Relaxed point defects in GaN (P63mc)

Each is one defect in a periodic cell, named by the atoms that it adds and removes. Nearby atoms may have rearranged, and its site needn't be the most stable one. Unless it was free, the lattice is the bulk crystal's, which may come from another functional.

One interstitial Pd atom (Ga36N36Pd, charge +2), loosely relaxed in r2SCAN:
73
Lattice="9.5494 0 0 4.7747 8.27 0 0 0 10.3669" pbc="T T T"
Ga 3.193 1.805 0.038
Ga 6.377 1.808 0.031
Ga 7.958 4.602 0.008
Ga 11.176 4.605 0.007
Ga 9.569 7.365 0.005
Pd 0.028 0.035 0.835
N 4.79 4.573 1.948
N 7.955 4.659 1.949
N 11.181 4.663 1.949
N 9.572 7.392 1.947
N 3.202 1.855 1.969
N 6.371 1.857 1.965
N 9.554 2.055 2.029
N 6.349 7.372 1.961
N 12.815 7.395 1.955
Ga 4.788 0.955 2.626
Ga 3.192 3.688 2.605
Ga 6.389 3.69 2.601
Ga 7.991 6.47 2.601
Ga 11.155 6.477 2.594
Ga 1.628 1.033 2.674
Ga 7.947 1.043 2.678
Ga 9.566 3.835 2.664
Ga 4.801 6.338 2.691
N 3.194 3.677 4.544
N 6.393 3.678 4.539
N 7.968 6.468 4.533
N 11.177 6.471 4.527
N 1.597 0.944 4.586
N 7.986 0.949 4.589
N 4.791 0.951 4.565
N 9.569 3.738 4.588
N 4.796 6.42 4.603
Ga 3.197 1.852 5.219
Ga 6.383 1.855 5.217
Ga 9.568 1.889 5.206
Ga 4.793 4.556 5.189
Ga 7.954 4.625 5.179
Ga 11.182 4.628 5.179
Ga 6.384 7.374 5.196
Ga 9.572 7.382 5.162
Ga 12.758 7.377 5.196
N 4.786 4.516 7.117
N 7.951 4.591 7.116
N 11.173 4.592 7.116
N 9.563 7.354 7.103
N 3.174 1.806 7.178
N 6.389 1.813 7.172
N 9.559 1.853 7.164
N 6.373 7.335 7.151
N 12.749 7.34 7.15
Ga 9.562 3.715 7.707
Ga 4.786 6.352 7.68
Ga 7.995 6.419 7.707
Ga 11.131 6.42 7.709
Ga 1.57 0.898 7.779
Ga 4.784 0.907 7.779
Ga 7.99 0.907 7.773
Ga 3.185 3.65 7.78
Ga 6.387 3.653 7.782
N 4.795 6.244 9.608
N 4.784 0.909 9.733
N 3.165 3.622 9.736
N 6.412 3.629 9.737
N 9.566 3.828 9.654
N 8.062 6.389 9.662
N 11.082 6.396 9.665
N 1.544 0.879 9.811
N 8.017 0.893 9.786
Ga 6.47 7.117 10.179
Ga 12.673 7.143 10.161
Ga 9.545 2.153 10.348
Ga 4.786 4.482 10.366

One interstitial Pd atom (Ga36N36Pd, charge +4), loosely relaxed in r2SCAN:
73
Lattice="9.5494 0 0 4.7747 8.27 0 0 0 10.3669" pbc="T T T"
Ga 3.219 1.856 0.042
Ga 7.958 4.59 0.008
Ga 11.181 4.614 0.014
Ga 9.59 7.368 0.013
Ga 6.348 1.847 0.072
Ga 4.778 4.569 0.071
Pd 14.148 8.162 0.802
N 9.526 1.743 1.926
N 7.944 4.582 1.947
N 6.277 7.372 1.927
N 3.19 1.837 1.971
N 6.356 1.836 2.002
N 4.772 4.579 2.001
N 11.146 4.577 1.951
N 9.541 7.357 1.95
N 12.81 7.391 2.177
Ga 4.767 0.925 2.633
Ga 3.189 3.658 2.634
Ga 6.357 3.665 2.637
Ga 9.538 3.721 2.603
Ga 7.997 6.393 2.603
Ga 11.126 6.419 2.575
Ga 1.66 0.955 2.678
Ga 7.861 0.971 2.789
Ga 4.775 6.314 2.789
N 9.552 3.665 4.52
N 7.952 6.433 4.521
N 11.167 6.443 4.537
N 1.602 0.923 4.583
N 4.777 0.935 4.566
N 3.201 3.665 4.567
N 6.367 3.672 4.573
N 7.957 0.934 4.695
N 4.791 6.417 4.695
Ga 11.162 4.579 5.14
Ga 9.55 7.372 5.14
Ga 3.195 1.843 5.228
Ga 6.336 1.86 5.241
Ga 9.58 1.856 5.209
Ga 4.784 4.552 5.241
Ga 7.951 4.587 5.172
Ga 12.734 7.348 5.238
Ga 6.4 7.364 5.209
N 7.951 4.584 7.117
N 11.155 4.557 7.08
N 9.531 7.373 7.08
N 3.188 1.834 7.185
N 6.352 1.848 7.195
N 9.582 1.856 7.162
N 4.781 4.569 7.196
N 6.403 7.362 7.16
N 12.726 7.34 7.315
Ga 7.975 1.008 7.674
Ga 9.554 3.709 7.719
Ga 4.866 6.394 7.672
Ga 7.994 6.411 7.717
Ga 11.01 6.35 7.652
Ga 1.604 0.92 7.772
Ga 4.77 0.912 7.8
Ga 3.18 3.668 7.8
Ga 6.377 3.676 7.819
Ga 12.614 7.279 9.507
N 11.052 6.375 9.637
N 9.571 3.802 9.672
N 8.081 6.38 9.671
N 1.562 0.896 9.784
N 4.787 0.915 9.751
N 7.999 0.941 9.778
N 3.191 3.681 9.752
N 6.376 3.675 9.768
N 4.818 6.452 9.778
Ga 9.599 2.085 10.26
Ga 6.611 7.266 10.259

One interstitial Pd atom (Ga36N36Pd), loosely relaxed in r2SCAN:
73
Lattice="9.5494 0 0 4.7747 8.27 0 0 0 10.3669" pbc="T T T"
Ga 7.977 4.604 0.001
Pd 0.059 0.033 1.381
N 3.226 1.859 1.93
N 6.343 1.861 1.933
N 4.786 4.556 1.932
N 7.975 4.6 1.948
N 11.156 4.6 1.945
N 9.565 7.357 1.944
N 9.518 2.059 1.984
N 6.54 7.203 1.988
N 12.587 7.258 1.993
Ga 4.788 0.916 2.578
Ga 3.188 3.684 2.577
Ga 6.39 3.686 2.58
Ga 9.564 3.773 2.635
Ga 8.052 6.391 2.635
Ga 11.088 6.398 2.63
Ga 1.712 0.983 2.662
Ga 7.868 0.981 2.654
Ga 4.787 6.317 2.655
N 4.794 0.926 4.529
N 3.2 3.686 4.529
N 6.385 3.685 4.532
N 1.625 0.936 4.573
N 7.963 0.933 4.571
N 9.569 3.706 4.573
N 4.791 6.427 4.572
N 7.996 6.431 4.572
N 11.144 6.432 4.57
Ga 3.222 1.859 5.19
Ga 6.368 1.856 5.19
Ga 9.566 1.859 5.163
Ga 4.792 4.584 5.191
Ga 7.968 4.599 5.196
Ga 11.168 4.601 5.198
Ga 6.394 7.352 5.163
Ga 9.569 7.369 5.198
Ga 12.741 7.354 5.17
N 3.208 1.849 7.123
N 9.559 1.846 7.111
N 6.366 1.85 7.126
N 4.788 4.583 7.126
N 7.962 4.594 7.131
N 11.161 4.594 7.134
N 6.381 7.351 7.11
N 9.562 7.365 7.134
N 12.739 7.352 7.116
Ga 1.609 0.926 7.726
Ga 7.962 0.926 7.735
Ga 9.56 3.685 7.747
Ga 4.786 6.429 7.735
Ga 7.974 6.433 7.746
Ga 4.787 0.925 7.778
Ga 3.197 3.678 7.779
Ga 6.378 3.68 7.78
Ga 11.147 6.433 7.753
N 1.637 0.944 9.656
N 4.792 0.923 9.724
N 7.946 0.944 9.669
N 3.197 3.686 9.725
N 6.388 3.686 9.725
N 9.567 3.73 9.685
N 4.791 6.406 9.669
N 8.016 6.418 9.684
N 11.13 6.424 9.693
Ga 3.198 1.845 10.343
Ga 6.38 1.848 10.349
Ga 9.564 1.928 10.286
Ga 4.792 4.6 10.349
Ga 6.453 7.317 10.284
Ga 12.692 7.326 10.3
Ga 11.158 4.606 10.365
Ga 9.569 7.358 10.364

One interstitial Pd atom (Ga36N36Pd, charge +1, atomic moments summing to 0.9 μB), loosely relaxed in r2SCAN:
73
Lattice="9.5494 0 0 4.7747 8.27 0 0 0 10.3669" pbc="T T T"
Ga 3.19 1.837 0.005
Ga 7.968 4.6 0.004
Ga 11.167 4.607 0.003
Ga 9.573 7.364 0.002
Pd 0.063 0.039 1.1
N 3.208 1.849 1.95
N 6.353 1.857 1.943
N 4.787 4.564 1.939
N 7.976 4.608 1.949
N 11.17 4.623 1.949
N 9.585 7.361 1.949
N 9.532 2.016 2.005
N 6.491 7.249 2.002
N 12.712 7.333 1.998
Ga 4.785 0.926 2.595
Ga 3.194 3.678 2.593
Ga 6.389 3.686 2.588
Ga 9.57 3.778 2.64
Ga 8.047 6.404 2.637
Ga 11.139 6.431 2.621
Ga 1.676 0.974 2.672
Ga 7.898 1.009 2.671
Ga 4.817 6.325 2.671
N 4.788 0.931 4.541
N 3.199 3.679 4.538
N 6.386 3.684 4.532
N 1.609 0.929 4.581
N 7.971 0.941 4.583
N 9.573 3.709 4.574
N 4.799 6.427 4.583
N 7.995 6.438 4.57
N 11.162 6.445 4.553
Ga 3.208 1.851 5.202
Ga 6.364 1.858 5.195
Ga 9.569 1.867 5.191
Ga 4.792 4.576 5.193
Ga 7.965 4.6 5.189
Ga 11.175 4.609 5.19
Ga 6.398 7.354 5.188
Ga 9.577 7.372 5.19
Ga 12.751 7.361 5.182
N 3.184 1.833 7.149
N 6.357 1.846 7.132
N 9.557 1.85 7.141
N 4.782 4.567 7.127
N 7.955 4.59 7.124
N 11.164 4.598 7.126
N 6.382 7.346 7.137
N 9.566 7.363 7.126
N 12.742 7.352 7.128
Ga 7.952 0.928 7.729
Ga 9.561 3.704 7.725
Ga 4.784 6.409 7.717
Ga 7.989 6.424 7.726
Ga 11.143 6.43 7.738
Ga 1.589 0.913 7.762
Ga 4.778 0.921 7.78
Ga 3.189 3.669 7.779
Ga 6.375 3.674 7.779
N 1.593 0.916 9.744
N 4.774 0.92 9.73
N 7.929 0.951 9.675
N 3.183 3.666 9.729
N 6.386 3.679 9.729
N 9.567 3.776 9.67
N 4.791 6.369 9.658
N 8.049 6.398 9.672
N 11.116 6.416 9.687
Ga 6.49 7.221 10.247
Ga 12.668 7.298 10.226
Ga 9.513 2.019 10.253
Ga 6.357 1.846 10.361
Ga 4.781 4.569 10.356

One interstitial Pd atom (Ga36N36Pd, charge +3, atomic moments summing to 0.9 μB), loosely relaxed in r2SCAN:
73
Lattice="9.5494 0 0 4.7747 8.27 0 0 0 10.3669" pbc="T T T"
Ga 3.187 1.834 0.042
Ga 4.771 4.554 0.044
Ga 7.958 4.59 0.013
Ga 11.177 4.612 0.018
Ga 9.586 7.365 0.016
Ga 6.336 1.842 0.05
Pd 14.118 8.146 0.818
N 3.19 1.837 1.971
N 6.361 1.838 1.989
N 9.536 1.836 1.973
N 4.776 4.582 1.984
N 7.956 4.592 1.952
N 11.155 4.597 1.956
N 6.341 7.342 1.963
N 9.558 7.358 1.955
N 12.817 7.401 2.201
Ga 4.772 0.926 2.625
Ga 3.19 3.664 2.623
Ga 6.367 3.672 2.62
Ga 9.55 3.725 2.618
Ga 7.998 6.406 2.612
Ga 11.144 6.432 2.581
Ga 1.645 0.951 2.663
Ga 7.888 0.998 2.777
Ga 4.802 6.324 2.776
N 9.559 3.684 4.543
N 7.97 6.433 4.537
N 11.174 6.449 4.547
N 1.6 0.922 4.577
N 4.776 0.936 4.562
N 3.2 3.663 4.559
N 6.378 3.677 4.558
N 7.962 0.945 4.689
N 4.8 6.417 4.688
Ga 11.167 4.588 5.149
Ga 9.558 7.373 5.148
Ga 3.19 1.84 5.224
Ga 6.338 1.865 5.227
Ga 9.585 1.866 5.21
Ga 4.787 4.548 5.222
Ga 7.958 4.593 5.183
Ga 6.409 7.365 5.206
Ga 12.745 7.356 5.232
N 7.95 4.584 7.129
N 11.154 4.562 7.091
N 9.534 7.37 7.09
N 3.173 1.825 7.184
N 6.339 1.85 7.173
N 9.576 1.856 7.16
N 4.777 4.549 7.166
N 6.401 7.358 7.154
N 12.731 7.343 7.291
Ga 7.96 1.012 7.681
Ga 9.554 3.705 7.733
Ga 4.864 6.373 7.669
Ga 7.99 6.415 7.731
Ga 11.03 6.363 7.663
Ga 1.586 0.91 7.788
Ga 4.764 0.912 7.797
Ga 3.177 3.661 7.796
Ga 6.373 3.673 7.814
Ga 12.643 7.282 9.532
N 11.066 6.383 9.645
N 4.764 0.912 9.748
N 7.954 0.975 9.719
N 3.177 3.659 9.748
N 9.57 3.789 9.684
N 4.835 6.377 9.694
N 8.069 6.385 9.682
N 1.525 0.874 9.801
N 6.377 3.67 9.762
Ga 9.554 2.07 10.304
Ga 6.567 7.23 10.288
